Relaxed structures from a DFT study of the etch step CHF3(g) → CHF2 (on 1 S) + F (on 2 Mo) (CHF3 breaking its C-F bond) on monolayer MoS2, with one top S in 16 missing

They can include metastable forms and reference structures, such as a clean host or a free molecule. Learned potentials proposed many of the starting structures, and made any amorphous part.

A slab (Mo16S31), relaxed in r2SCAN+rVV10 with the first atom held:
47
Lattice="12.6927 0 0 -6.3464 10.9922 0 0 0 20" pbc="T T F"
S 1.587 0.916 6.052
S 6.331 9.179 6.003
S 4.748 0.937 6.102
S 7.914 0.936 6.101
S 11.074 0.916 6.053
S -0.017 3.681 6.077
S 3.167 3.676 6.091
S 6.33 3.679 6.101
S 9.494 3.677 6.091
S -1.605 6.431 6.076
S 1.574 6.431 6.077
S 4.767 6.425 6.053
S 7.893 6.425 6.053
S -3.196 9.201 6.053
S -0.017 9.191 6.09
S 3.165 9.201 6.053
Mo -0.016 1.819 7.607
Mo 3.152 1.839 7.645
Mo 9.509 1.839 7.645
Mo -1.607 4.597 7.634
Mo 1.575 4.595 7.634
Mo 4.75 4.608 7.645
Mo 7.91 4.608 7.645
Mo -3.216 7.362 7.607
Mo -0.016 7.352 7.632
Mo 3.184 7.362 7.608
Mo 6.331 7.402 7.57
Mo -4.823 10.067 7.57
Mo -1.614 10.096 7.646
Mo 1.582 10.095 7.645
Mo 4.792 10.067 7.571
Mo 6.331 1.852 7.661
S 1.524 0.863 9.163
S 4.734 0.93 9.209
S 7.928 0.928 9.209
S 11.137 0.864 9.162
S -0.016 3.66 9.173
S 3.153 3.684 9.198
S 6.33 3.696 9.21
S 9.507 3.684 9.198
S -1.621 6.443 9.172
S 1.589 6.441 9.172
S 4.783 6.506 9.162
S 7.878 6.506 9.162
S -3.274 9.174 9.163
S -0.016 9.173 9.197
S 3.242 9.174 9.163

A slab (CF3HMo16S31), relaxed in r2SCAN+rVV10 with the first atom held:
52
Lattice="12.6927 0 0 -6.3464 10.9922 0 0 0 20" pbc="T T F"
S 1.587 0.916 6.052
S 6.33 9.177 6.004
S 4.75 0.936 6.101
S 7.915 0.936 6.102
S 11.075 0.914 6.055
S -0.016 3.677 6.079
S 3.168 3.675 6.092
S 6.333 3.678 6.103
S 9.494 3.674 6.095
S -1.604 6.428 6.079
S 1.574 6.429 6.077
S 4.768 6.424 6.054
S 7.894 6.423 6.055
S -3.194 9.198 6.051
S -0.015 9.188 6.089
S 3.165 9.199 6.051
Mo -0.016 1.816 7.61
Mo 3.153 1.837 7.645
Mo 9.51 1.836 7.648
Mo -1.606 4.593 7.636
Mo 1.576 4.593 7.635
Mo 4.751 4.607 7.646
Mo 7.911 4.607 7.649
Mo -3.215 7.359 7.609
Mo -0.015 7.35 7.633
Mo 3.185 7.361 7.608
Mo 6.331 7.4 7.572
Mo -4.821 10.066 7.568
Mo -1.612 10.095 7.644
Mo 1.583 10.094 7.643
Mo 4.791 10.065 7.572
Mo 6.332 1.85 7.661
S 1.526 0.861 9.163
S 4.735 0.926 9.209
S 7.928 0.925 9.21
S 11.138 0.859 9.167
S -0.015 3.658 9.175
S 3.154 3.682 9.198
S 6.33 3.693 9.212
S 9.508 3.682 9.201
S -1.62 6.44 9.174
S 1.591 6.44 9.174
S 4.782 6.503 9.163
S 7.879 6.506 9.167
S -3.269 9.173 9.162
S -0.015 9.173 9.197
S 3.238 9.174 9.162
H 7.007 9.263 10.78
F 5.3 8.748 11.693
C 6.523 9.294 11.759
F 6.394 10.558 12.18
F 7.238 8.617 12.663

A slab (CF3HMo16S31), relaxed in r2SCAN+rVV10 with the first atom held:
52
Lattice="12.6927 0 0 -6.3464 10.9922 0 0 0 20" pbc="T T F"
S 1.587 0.916 6.052
S 6.331 9.176 6.001
S 4.748 0.934 6.104
S 7.913 0.934 6.104
S 11.073 0.916 6.053
S -0.016 3.678 6.078
S 3.168 3.674 6.093
S 6.33 3.675 6.104
S 9.493 3.673 6.093
S -1.604 6.428 6.077
S 1.572 6.429 6.078
S 4.766 6.422 6.053
S 7.894 6.421 6.051
S -3.195 9.2 6.052
S -0.017 9.188 6.093
S 3.163 9.199 6.052
Mo -0.016 1.816 7.608
Mo 3.152 1.837 7.647
Mo 9.509 1.837 7.647
Mo -1.607 4.593 7.635
Mo 1.575 4.593 7.635
Mo 4.751 4.606 7.648
Mo 7.91 4.606 7.646
Mo -0.016 7.349 7.635
Mo -3.217 7.359 7.608
Mo 3.185 7.36 7.608
Mo 6.331 7.398 7.568
Mo -4.823 10.066 7.567
Mo -1.614 10.094 7.647
Mo 1.582 10.093 7.647
Mo 4.791 10.065 7.568
Mo 6.33 1.848 7.664
S 1.523 0.86 9.163
S 4.733 0.926 9.212
S 7.928 0.925 9.212
S 11.137 0.859 9.164
S -0.016 3.657 9.174
S 3.153 3.682 9.2
S 6.331 3.692 9.212
S 9.508 3.682 9.199
S -1.622 6.439 9.174
S 1.59 6.439 9.175
S 4.784 6.507 9.165
S 7.878 6.504 9.163
S -3.276 9.172 9.164
S -0.016 9.171 9.199
S 3.243 9.172 9.163
H 6.487 9.193 10.561
C 6.452 9.18 11.654
F 6.635 7.936 12.115
F 5.265 9.622 12.09
F -5.284 9.964 12.166

A slab (CF3HMo16S31), relaxed in r2SCAN+rVV10 with the first atom held:
52
Lattice="12.6927 0 0 -6.3464 10.9922 0 0 0 20" pbc="T T F"
S 1.587 0.916 6.052
S 6.331 9.179 6.001
S 4.748 0.935 6.102
S 7.913 0.935 6.102
S 11.075 0.916 6.052
S -0.016 3.681 6.076
S 3.167 3.677 6.09
S 6.331 3.677 6.1
S 9.495 3.677 6.089
S -1.604 6.433 6.078
S 1.573 6.433 6.078
S 4.767 6.426 6.051
S 7.895 6.426 6.051
S -3.196 9.201 6.053
S -0.016 9.19 6.093
S 3.165 9.201 6.053
Mo -0.016 1.82 7.607
Mo 3.152 1.84 7.644
Mo 9.509 1.84 7.644
Mo -1.607 4.596 7.633
Mo 1.576 4.596 7.633
Mo 4.751 4.608 7.643
Mo 7.911 4.608 7.643
Mo -3.217 7.362 7.608
Mo -0.016 7.352 7.635
Mo 3.185 7.363 7.608
Mo 6.331 7.401 7.568
Mo -4.824 10.067 7.57
Mo -1.615 10.095 7.647
Mo 1.583 10.095 7.646
Mo 4.793 10.067 7.57
Mo 6.331 1.85 7.66
S 1.525 0.864 9.161
S 4.733 0.929 9.209
S 7.928 0.929 9.209
S 11.135 0.864 9.161
S -0.016 3.661 9.173
S 3.154 3.685 9.197
S 6.331 3.696 9.208
S 9.507 3.685 9.196
S -1.622 6.442 9.173
S 1.591 6.442 9.174
S 4.784 6.505 9.161
S 7.878 6.504 9.161
S -3.277 9.174 9.165
S -0.016 9.174 9.199
S 3.245 9.175 9.165
F 6.324 9.724 11.246
F 7.31 8.015 12.148
F 5.142 8.131 12.125
C 6.266 8.844 12.256
H 6.284 9.363 13.216
